Relaxed surfaces of MgMnCo3Ge (P63mc)

Miller indices refer to the conventional cell with roughly a = 4.9 Å, c = 7.8 Å. A slab's termination, or an adsorbate's site, needn't be the most stable one. Unless it was free, the lattice is the bulk crystal's, which may come from another functional.

A (0001) slab (24 Co, 8 Ge, 8 Mg and 8 Mn atoms, net moment 68.7 μB), relaxed in r2SCAN+rVV10 with the first 22 atoms held:
48
Lattice="4.8298 0 0 0 8.3654 0 0 0 29.8859" pbc="T T F"
Mg 2.415 1.394 11.619
Mg 0 5.577 11.619
Co 0 1.452 13.01
Co 1.157 3.456 13.01
Co 3.673 3.456 13.01
Co 2.415 5.635 13.01
Co 1.258 7.639 13.01
Co 3.572 7.639 13.01
Mn 2.415 1.394 14.453
Mn 0 5.577 14.453
Ge 0 0 14.943
Ge 2.415 4.183 14.943
Mg 0 2.788 15.511
Mg 2.415 6.971 15.511
Co 1.258 0.726 16.902
Co 3.572 0.726 16.902
Co 2.415 2.73 16.902
Co 1.157 4.909 16.902
Co 3.673 4.909 16.902
Co 0 6.913 16.902
Mn 0 2.788 18.344
Mn 2.415 6.971 18.344
Ge 0 0.041 7.22
Mg 0 2.826 7.799
Mg 2.415 6.954 7.782
Co 1.276 0.753 9.129
Co 3.554 0.753 9.129
Co 2.415 2.793 9.132
Co 1.188 4.885 9.132
Co 3.642 4.885 9.132
Co 0 6.886 9.096
Mn 0 2.795 10.548
Mn 2.415 6.959 10.561
Ge 0 8.363 11.021
Ge 2.415 4.19 11.063
Ge 2.415 4.192 18.867
Ge 0 8.354 18.85
Mg 2.415 1.395 19.353
Mg 0 5.578 19.357
Co 0 1.383 20.824
Co 1.145 3.43 20.783
Co 3.685 3.43 20.783
Co 2.415 5.675 20.817
Co 1.222 7.665 20.838
Co 3.608 7.665 20.838
Mn 2.415 1.432 22.064
Mn 0 5.478 22.078
Ge 2.415 4.178 22.7

A (0001) slab (12 Co, 4 Ge, 4 Mg and 4 Mn atoms, net moment 34.5 μB), relaxed in r2SCAN+rVV10 with the first 10 atoms held:
24
Lattice="4.8298 0 0 -2.4149 4.1827 0 0 0 29.3183" pbc="T T F"
Co 0 1.452 12.443
Co -1.157 3.456 12.443
Co 1.157 3.456 12.443
Mn 2.415 1.394 13.885
Ge 0 0 14.375
Mg 0 2.788 14.943
Co 1.258 0.726 16.334
Co 3.572 0.726 16.334
Co 2.415 2.73 16.334
Mn 0 2.788 17.777
Mg 0 2.788 7.267
Co 1.231 0.71 8.544
Co 3.599 0.71 8.544
Co 2.415 2.762 8.544
Mn 0 2.788 9.978
Ge 0 0 10.476
Mg 2.415 1.394 11.048
Ge 0 0 18.29
Mg 2.415 1.394 18.783
Co 0 1.46 20.233
Co -1.15 3.453 20.233
Co 1.15 3.453 20.233
Mn 2.415 1.394 21.549
Ge 0 0 22.153

A (10-12) slab (24 Co, 8 Ge, 8 Mg and 8 Mn atoms, net moment 71.4 μB), relaxed in r2SCAN+rVV10 with the first 18 atoms held:
48
Lattice="4.8298 0 0 0 11.426 0 0 0 25.541" pbc="T T F"
Mg 0 6.273 10.783
Co 2.415 2.486 10.892
Ge 2.415 4.866 11.318
Ge 0 10.579 11.318
Co 2.415 7.264 11.762
Mn 0 3.511 11.908
Co 1.258 1.019 12.257
Co 3.572 1.019 12.257
Mg 2.415 9.945 12.683
Mn 0 8.204 12.858
Co 1.157 5.669 13.247
Co 3.673 5.669 13.247
Mg 2.415 3.211 13.633
Co 0 10.85 13.741
Ge 0 1.804 14.167
Ge 2.415 7.517 14.167
Co 0 4.201 14.612
Mn 2.415 0.449 14.758
Mn 0 2.866 7.44
Co 1.195 0.435 7.778
Co 3.635 0.435 7.778
Mg 2.415 9.412 7.902
Co 0 5.565 8.129
Ge 2.415 2.428 8.191
Ge 0 7.928 8.327
Co 0 10.276 8.898
Mn 2.415 6.595 9.135
Co 1.169 4.107 9.41
Co 3.661 4.107 9.41
Mg 0 1.574 9.896
Mn 2.415 11.282 10.011
Co 1.253 8.709 10.384
Co 3.577 8.709 10.384
Co 1.177 9.409 15.112
Co 3.653 9.409 15.112
Mg 0 6.841 15.468
Mn 2.415 5.132 15.663
Co 1.234 2.608 16.107
Co 3.596 2.608 16.107
Mg 0 0.142 16.492
Co 2.415 7.833 16.602
Ge 0 4.445 17.068
Ge 2.415 10.142 17.203
Co 2.415 1.104 17.31
Mn 0 8.727 17.433
Co 1.254 6.318 17.861
Co 3.575 6.318 17.861
Mg 2.415 3.774 18.243

A (10-10) slab (18 Co, 6 Ge, 6 Mg and 6 Mn atoms, net moment 52.6 μB), relaxed in r2SCAN+rVV10:
36
Lattice="4.8298 0 0 0 7.783 0 0 0 26.8681" pbc="T T F"
Ge 0 3.815 7.354
Co 1.177 5.835 7.998
Co 3.653 5.835 7.998
Mg 2.415 0.488 8.405
Co 0 1.871 8.593
Mn 2.415 3.406 8.647
Co 2.415 5.803 9.892
Mn 0 7.275 9.89
Mg 0 4.434 10.072
Co 1.179 1.92 10.539
Co 3.651 1.92 10.539
Ge 2.415 7.743 11.297
Ge 2.415 3.856 11.4
Co 1.165 5.83 12.111
Co 3.664 5.83 12.111
Mg 0 0.553 12.679
Co 2.415 1.914 12.763
Mn 0 3.382 12.788
Co 0 5.805 14.105
Mn 2.415 7.274 14.08
Mg 2.415 4.444 14.189
Co 1.25 1.939 14.757
Co 3.58 1.939 14.757
Ge 0 7.748 15.468
Ge 0 3.852 15.571
Co 1.236 5.812 16.329
Co 3.594 5.812 16.329
Mg 2.415 0.542 16.796
Co 0 1.912 16.976
Mn 2.415 3.383 16.978
Mn 0 7.298 18.222
Co 2.415 5.762 18.275
Mg 0 4.379 18.463
Co 1.238 1.944 18.87
Co 3.592 1.944 18.87
Ge 2.415 7.707 19.514

A (10-11) slab (36 Co, 12 Ge, 12 Mg and 12 Mn atoms, net moment 106.4 μB), relaxed in r2SCAN+rVV10 with the first 28 atoms held:
72
Lattice="9.1597 0 0 -2.5466 9.3178 0 0 0 25.3797" pbc="T T F"
Co 1.785 0.488 10.844
Co 0.511 5.147 10.844
Mg 4.519 1.235 10.851
Mg 3.246 5.894 10.851
Ge 7.343 4.51 11.196
Ge 6.07 9.169 11.196
Mn 2.347 3.145 11.578
Co 5.038 3.88 11.561
Mn 1.074 7.804 11.578
Co 3.765 8.539 11.561
Mn 6.927 1.893 12.193
Mn 5.653 6.552 12.193
Co 0.458 1.429 12.763
Co -0.152 3.661 12.763
Co -0.815 6.088 12.763
Co -1.425 8.32 12.763
Ge 2.763 0.755 13.039
Ge 1.49 5.414 13.039
Co 5.091 0.087 13.326
Co 4.428 2.514 13.326
Co 3.818 4.746 13.326
Co 3.155 7.173 13.326
Mg 6.552 4.294 13.921
Mg 5.279 8.953 13.921
Co 8.398 2.295 14.529
Mg 1.972 3.042 14.535
Co 7.124 6.954 14.529
Mg 0.699 7.701 14.535
Mg 4.457 8.724 7.174
Co 1.748 7.977 7.29
Ge -0.626 7.331 7.511
Ge 0.596 2.674 7.622
Co 7.542 2.007 7.883
Co 6.283 6.792 7.89
Mn 4.876 1.245 8.058
Mn 3.586 6.061 8.056
Mn 0.347 0.085 8.53
Mn -0.944 4.756 8.568
Co 2.359 1.876 9.038
Co 1.72 4.245 9.034
Co 1.116 6.451 9.017
Co 0.417 8.979 9.026
Ge 4.013 3.596 9.191
Ge 2.713 8.254 9.431
Co 6.979 0.708 9.617
Co 6.324 2.976 9.592
Co 5.686 5.316 9.594
Co 5.099 7.596 9.619
Mg -1.331 7.145 10.241
Mg -0.088 2.48 10.287
Ge 6.054 1.655 14.902
Ge 4.787 6.316 14.888
Mn 1.058 0.29 15.249
Co 3.746 1.031 15.249
Mn -0.22 4.944 15.337
Co 2.487 5.68 15.265
Mn 4.399 3.707 15.806
Mn 3.108 8.364 15.874
Co 7.092 3.285 16.374
Co 6.527 5.454 16.366
Co 7.739 0.871 16.472
Co 5.851 7.848 16.469
Ge 0.199 2.661 16.877
Co 2.056 4.229 16.942
Ge -0.977 7.141 16.864
Co 2.506 1.915 16.953
Co 1.42 6.716 16.973
Co 0.631 8.97 16.992
Mg 5.155 1.489 17.572
Mg 4.039 6.012 17.569
Co 4.377 8.707 17.961
Mg 0.641 0.172 18.065

A (11-20) slab (30 Co, 10 Ge, 10 Mg and 10 Mn atoms, net moment 89 μB), relaxed in r2SCAN+rVV10:
60
Lattice="7.783 0 0 0 8.3654 0 0 0 26.2935" pbc="T T F"
Co 1.898 3.511 7.23
Co 5.79 4.854 7.23
Ge 7.728 0.076 8.338
Mg 4.39 2.718 8.278
Mg 0.498 5.647 8.278
Ge 3.836 8.29 8.338
Co 1.934 1.406 8.446
Co 5.825 6.959 8.446
Mn 7.304 2.845 8.455
Mn 3.413 5.52 8.455
Co 1.921 3.487 9.444
Co 5.812 4.879 9.444
Co 5.793 0.721 9.527
Co 1.901 7.644 9.527
Mn 3.372 1.396 10.744
Co 5.823 2.71 10.712
Co 1.931 5.655 10.712
Mn 7.264 6.97 10.744
Mg 0.536 1.405 10.773
Ge 3.861 4.151 10.76
Ge 7.752 4.215 10.76
Mg 4.427 6.961 10.773
Co 5.824 0.724 11.873
Co 1.933 7.641 11.873
Co 1.926 3.463 11.993
Co 5.817 4.903 11.993
Ge 3.863 0 13.147
Ge 7.754 0 13.147
Co 1.93 1.451 13.147
Mg 4.44 2.777 13.147
Mn 7.264 2.793 13.147
Mg 0.548 5.589 13.147
Mn 3.373 5.573 13.147
Co 5.821 6.914 13.147
Co 1.926 3.463 14.301
Co 5.817 4.903 14.301
Co 5.824 0.724 14.421
Co 1.933 7.641 14.421
Mg 0.536 1.405 15.52
Mn 3.372 1.396 15.55
Ge 3.861 4.151 15.533
Ge 7.752 4.215 15.533
Mg 4.427 6.961 15.52
Mn 7.264 6.97 15.55
Co 5.823 2.71 15.581
Co 1.931 5.655 15.581
Co 5.793 0.721 16.767
Co 1.921 3.487 16.85
Co 5.812 4.879 16.85
Co 1.901 7.644 16.767
Co 1.934 1.406 17.847
Mn 7.304 2.845 17.838
Mn 3.413 5.52 17.838
Co 5.825 6.959 17.847
Ge 7.728 0.076 17.955
Mg 4.39 2.718 18.016
Mg 0.498 5.647 18.016
Ge 3.836 8.29 17.955
Co 1.898 3.511 19.064
Co 5.79 4.854 19.064

A (10-13) slab (30 Co, 10 Ge, 10 Mg and 10 Mn atoms, net moment 88.1 μB), relaxed in r2SCAN+rVV10 with the first 19 atoms held:
60
Lattice="4.8298 0 0 2.4149 14.7658 0 0 0 25.1177" pbc="T T F"
Mn 2.415 11.801 10.56
Co 2.415 0.745 11.141
Ge 4.83 4.084 11.344
Co 2.415 7.437 11.569
Mg 4.83 11.173 12.193
Co 3.572 13.659 12.289
Co 6.088 13.659 12.289
Mn 4.83 1.456 12.397
Ge 2.415 9.689 12.446
Mg 2.415 3.198 12.561
Co 1.258 5.734 12.626
Co 3.572 5.734 12.626
Mn 4.83 8.246 12.764
Co 2.415 11.956 13.345
Ge 2.415 0.529 13.548
Co 4.83 3.882 13.774
Mg 2.415 7.619 14.398
Co 3.673 10.105 14.494
Co 5.987 10.105 14.494
Co 2.415 14.484 7.281
Mg 2.416 3.545 7.765
Ge 4.831 2.001 7.898
Co 1.189 5.976 8.114
Co 3.641 5.976 8.114
Mg 2.415 10.464 8.08
Mn 4.83 8.534 8.233
Co 3.606 12.845 8.305
Co 6.054 12.845 8.305
Mn 2.415 0.525 8.445
Co 4.83 4.202 8.911
Ge 2.415 7.841 8.874
Co 4.83 10.998 9.284
Mg 2.415 14.74 10.004
Co 1.253 2.421 10.065
Co 3.577 2.421 10.065
Mn 2.415 5.002 10.184
Ge 4.83 13.226 10.287
Mg 4.83 6.745 10.394
Co 3.66 9.301 10.429
Co 6 9.301 10.429
Mn 4.83 12.669 14.632
Ge 4.83 6.148 14.658
Mg 2.415 14.383 14.667
Co 1.177 2.21 14.839
Co 3.653 2.21 14.839
Mn 2.415 4.697 15.01
Co 4.83 8.412 15.499
Ge 2.415 11.641 15.893
Co 2.415 0.358 15.999
Mg 4.83 4.062 16.61
Co 1.226 6.565 16.716
Co 3.604 6.565 16.716
Mn 2.414 8.93 16.747
Co 3.596 13.452 16.907
Co 6.063 13.452 16.907
Mn 4.83 1.077 16.97
Ge 2.415 2.511 17.03
Mg 4.83 10.862 16.991
Co 2.415 4.854 17.598
Ge 4.829 8.244 17.921

A (11-22) slab (36 Co, 12 Ge, 12 Mg and 12 Mn atoms, net moment 106.4 μB), relaxed in r2SCAN+rVV10 with the first 24 atoms held:
72
Lattice="8.3654 0 0 0 9.1597 0 0 0 25.8709" pbc="T T F"
Mn 2.788 0.314 11.264
Mn 1.394 4.894 11.264
Ge 0 0.73 11.522
Co 7.639 3.058 11.486
Ge 4.183 5.31 11.522
Co 4.909 7.638 11.486
Co 3.456 3.005 11.572
Co 0.726 7.585 11.572
Mg 5.577 1.212 11.822
Mg 6.971 5.792 11.822
Co 1.452 2.395 12.555
Co 2.73 6.974 12.555
Mn 5.577 3.62 13.316
Mn 6.971 8.2 13.316
Co 3.456 1.785 13.538
Co 0.726 6.364 13.538
Co 7.639 1.731 13.624
Ge 0 4.037 13.574
Co 4.909 6.311 13.624
Ge 4.183 8.616 13.574
Mg 2.788 4.519 13.873
Mg 1.394 9.099 13.873
Co 5.635 1.121 14.607
Co 6.913 5.701 14.607
Ge 0.045 3.243 7.315
Ge 4.138 7.823 7.315
Mn 2.762 2.849 7.361
Mn 1.421 7.428 7.361
Co 4.965 0.937 7.517
Co 0.683 0.971 7.516
Co 7.583 5.517 7.517
Co 3.499 5.551 7.516
Mg 5.57 3.7 7.649
Mg 6.978 8.28 7.649
Co 2.702 0.374 8.388
Co 1.481 4.954 8.388
Mn 7.005 1.579 9.197
Mn 5.543 6.159 9.197
Co 3.486 4.329 9.432
Co 0.696 8.909 9.432
Ge 4.191 1.976 9.474
Co 7.619 4.261 9.487
Ge 8.357 6.556 9.474
Co 4.929 8.841 9.487
Mg 1.368 2.5 9.794
Mg 2.815 7.079 9.794
Co 5.63 3.651 10.517
Co 6.918 8.231 10.517
Mn 1.37 2.338 15.418
Mn 2.813 6.918 15.418
Co 7.657 0.525 15.602
Ge 4.146 2.758 15.643
Co 4.891 5.105 15.602
Ge 0.036 7.338 15.643
Co 3.457 0.442 15.688
Co 0.725 5.022 15.688
Mg 6.977 3.212 15.875
Mg 5.571 7.792 15.875
Co 2.723 4.457 16.728
Co 1.46 9.037 16.728
Mn 5.62 1.08 17.378
Mn 6.928 5.66 17.378
Co 0.595 3.792 17.601
Co 4.981 3.808 17.606
Co 3.588 8.372 17.601
Co 7.567 8.388 17.606
Ge 8.341 1.45 17.904
Ge 4.207 6.03 17.904
Mg 2.825 1.959 17.994
Mg 1.358 6.538 17.994
Co 6.911 3.299 18.584
Co 5.637 7.878 18.584

A (20-23) slab (42 Co, 14 Ge, 14 Mg and 14 Mn atoms, net moment 124.3 μB), relaxed in r2SCAN+rVV10 with the first 36 atoms held:
84
Lattice="4.8298 0 0 2.4149 19.9938 0 0 0 26.2965" pbc="T T F"
Co 1.157 5.388 10.996
Co 3.673 5.388 10.996
Co 2.415 15.33 11.064
Ge 2.415 17.746 11.146
Co 4.83 0.189 11.244
Co 1.258 10.131 11.312
Co 3.572 10.131 11.312
Mg 4.83 2.974 11.773
Mn 4.83 16.489 11.923
Mg 4.83 7.753 12.045
Ge 4.83 12.091 11.96
Mn 2.415 1.275 12.195
Co 3.572 14.072 12.624
Co 6.088 14.072 12.624
Co 2.415 4.021 12.692
Ge 2.415 6.437 12.774
Co 2.415 8.873 12.872
Co 3.673 18.815 12.94
Co 5.987 18.815 12.94
Mg 2.415 11.658 13.401
Ge 4.83 0.782 13.588
Mn 4.83 5.18 13.552
Mg 2.415 16.438 13.673
Mn 4.83 9.96 13.823
Co 1.258 2.763 14.252
Co 3.572 2.763 14.252
Co 4.83 12.705 14.32
Ge 4.83 15.121 14.402
Co 4.83 17.558 14.501
Co 1.157 7.506 14.569
Co 3.673 7.506 14.569
Mg 2.415 0.349 15.03
Ge 2.415 9.466 15.216
Mn 2.415 13.864 15.18
Mg 2.415 5.128 15.301
Mn 2.415 18.644 15.451
Mg 4.83 1.865 7.203
Mn 4.83 15.232 7.593
Ge 2.415 0.403 7.69
Co 4.83 18.031 7.898
Co 2.415 2.762 8.059
Co 3.639 12.849 8.274
Co 6.021 12.849 8.274
Ge 2.415 14.882 8.415
Mg 2.415 5.54 8.511
Mn 2.415 19.147 8.739
Mg 2.415 10.447 8.757
Mn 4.83 3.942 9.045
Ge 4.83 8.994 9.429
Co 3.663 16.731 9.363
Co 5.997 16.731 9.363
Co 4.83 6.637 9.461
Co 4.83 11.426 9.609
Co 1.157 1.431 9.682
Co 3.672 1.431 9.682
Mg 4.83 14.287 10.204
Ge 2.415 3.406 10.314
Mn 2.415 7.832 10.371
Mg 4.83 19.089 10.408
Mn 2.415 12.61 10.564
Co 4.83 1.349 15.934
Co 3.655 11.474 15.877
Co 6.005 11.474 15.877
Co 4.83 6.239 16.148
Ge 4.83 3.649 16.24
Co 3.6 16.2 16.214
Co 6.059 16.2 16.214
Mg 4.83 8.971 16.571
Mn 2.415 2.58 16.768
Mg 4.83 13.799 16.943
Ge 4.83 18.165 16.903
Mn 2.415 7.331 17.153
Co 1.172 0.135 17.457
Co 3.658 0.135 17.457
Co 2.415 10.11 17.58
Co 2.415 14.873 17.61
Co 1.301 5.003 17.711
Co 3.529 5.003 17.711
Ge 2.415 12.485 17.836
Mg 2.415 17.651 18.175
Mn 4.83 11.098 18.278
Ge 4.83 6.792 18.654
Co 1.164 8.867 19.016
Co 3.666 8.867 19.016

A (20-21) slab (36 Co, 12 Ge, 12 Mg and 12 Mn atoms, net moment 104.9 μB), relaxed in r2SCAN+rVV10 with the first 26 atoms held:
72
Lattice="4.8298 0 0 2.4149 16.1181 0 0 0 25.9744" pbc="T T F"
Mn 4.83 6.285 10.736
Ge 2.415 2.639 11.199
Mg 2.415 15.185 11.683
Co 3.673 8.477 12.016
Co 5.987 8.477 12.016
Mg 4.83 11.065 12.02
Co 2.415 0.396 12.101
Ge 2.415 6.397 12.209
Co 2.415 12.424 12.325
Mn 4.83 1.804 12.419
Co 1.157 4.342 12.409
Co 3.673 4.342 12.409
Mn 4.83 13.802 12.755
Ge 2.415 10.155 13.219
Mg 4.83 6.583 13.703
Mg 2.415 2.463 14.04
Co 3.673 15.994 14.036
Co 5.987 15.994 14.036
Co 2.415 7.912 14.12
Ge 2.415 13.913 14.229
Co 4.83 3.822 14.344
Mn 4.83 9.32 14.438
Co 3.673 11.859 14.429
Co 5.987 11.859 14.429
Mn 2.415 5.2 14.775
Ge 4.83 1.553 15.239
Ge 4.83 3.593 7.312
Mg 2.415 0.089 7.631
Mg 2.415 12.156 7.901
Ge 4.83 7.469 8.04
Co 4.83 1.434 8.082
Co 3.548 9.52 8.162
Co 6.111 9.52 8.162
Co 4.83 13.595 8.344
Mn 2.415 2.914 8.436
Co 1.196 5.4 8.379
Co 3.634 5.4 8.379
Mn 2.415 14.899 8.799
Ge 4.83 11.331 8.988
Mg 2.415 7.601 9.619
Co 1.168 0.97 9.976
Co 3.662 0.97 9.976
Mg 4.83 3.528 10.076
Co 4.83 9.001 10.085
Ge 4.83 15.016 10.19
Co 2.415 4.914 10.26
Mn 2.415 10.394 10.362
Co 3.583 12.938 10.398
Co 6.077 12.938 10.398
Mg 4.83 14.07 15.703
Mg 2.415 9.986 16.017
Co 1.233 7.436 16.06
Co 3.597 7.436 16.06
Co 2.415 15.419 16.14
Ge 4.83 5.325 16.216
Co 1.253 3.238 16.442
Co 3.577 3.238 16.442
Co 4.83 11.353 16.385
Mn 2.415 0.694 16.481
Mn 2.415 12.734 16.847
Ge 4.83 8.989 17.667
Mg 2.415 5.475 17.854
Co 3.651 14.976 17.99
Co 6.008 14.976 17.99
Co 4.83 6.697 18.106
Mg 4.83 1.257 18.152
Co 2.415 2.618 18.301
Mn 2.415 8.314 18.296
Co 3.526 10.882 18.298
Co 6.134 10.882 18.298
Ge 4.83 12.903 18.443
Mn 4.83 4.087 18.545

A (11-23) slab (36 Co, 12 Ge, 12 Mg and 12 Mn atoms, net moment 106.7 μB), relaxed in r2SCAN+rVV10 with the first 29 atoms held:
72
Lattice="8.3654 0 0 4.1827 10.6329 0 0 0 24.8888" pbc="T T F"
Mg 2.788 6.087 10.594
Co 9.092 7.962 10.621
Co 5.635 2.611 10.658
Co 4.909 7.893 10.695
Mn 6.971 9.806 10.757
Ge 4.183 10.165 11.091
Co 7.639 1.823 11.505
Co 6.913 7.105 11.542
Mg 9.76 10.58 11.478
Co 3.456 1.754 11.579
Mn 9.76 3.667 11.641
Ge 4.183 4.026 11.975
Co 1.452 0.966 12.426
Mg 6.971 4.441 12.362
Co 4.909 6.317 12.389
Co 9.092 6.248 12.463
Mn 11.154 8.161 12.525
Ge 8.365 8.52 12.859
Mg 5.577 8.935 13.246
Co 7.639 0.109 13.347
Co 3.456 0.178 13.273
Co 2.73 5.46 13.31
Mn 5.577 2.022 13.409
Ge 8.365 2.38 13.743
Mg 2.788 2.796 14.129
Co 4.909 4.603 14.23
Co 9.092 4.671 14.157
Co 9.818 9.954 14.194
Mn 6.971 6.516 14.292
Co 0.809 0.615 7.289
Mn 2.612 2.462 7.469
Ge 8.348 2.829 7.465
Mg 5.579 3.335 7.905
Co 7.585 5.047 8.092
Co 3.455 5.074 8.079
Co 6.871 10.416 8.215
Mn 9.737 6.938 8.294
Ge 4.113 7.321 8.31
Mg 6.919 7.726 8.691
Co 9.837 4.292 8.846
Co 4.849 9.528 8.874
Co 8.992 9.514 8.989
Mn 7.067 0.816 9.077
Ge 4.35 1.207 9.12
Co 3.486 3.463 9.733
Co 11.093 8.759 9.743
Mg 1.4 1.6 9.778
Co 7.632 3.415 9.8
Mn 5.532 5.356 9.875
Ge 8.342 5.672 10.207
Ge 4.204 6.865 14.643
Mg 9.749 7.212 14.926
Co 11.849 9.175 15.03
Co 6.936 3.866 15.127
Co 7.636 9.093 15.115
Mn 1.402 0.373 15.185
Ge 4.265 0.731 15.611
Mg 6.994 1.205 15.906
Co 4.77 3.096 15.918
Co 9.105 3.02 15.966
Co 5.636 8.311 15.981
Mn 2.757 4.855 16.057
Ge 8.391 5.163 16.614
Co 2.731 2.151 16.725
Mg 5.546 5.659 16.801
Co 3.362 7.532 16.778
Co 7.766 7.496 16.756
Mn 9.805 9.237 16.758
Ge 4.1 9.715 17.402
Co 0.802 1.296 17.545
Mg 6.918 9.995 17.595
Co 9.791 6.838 17.652
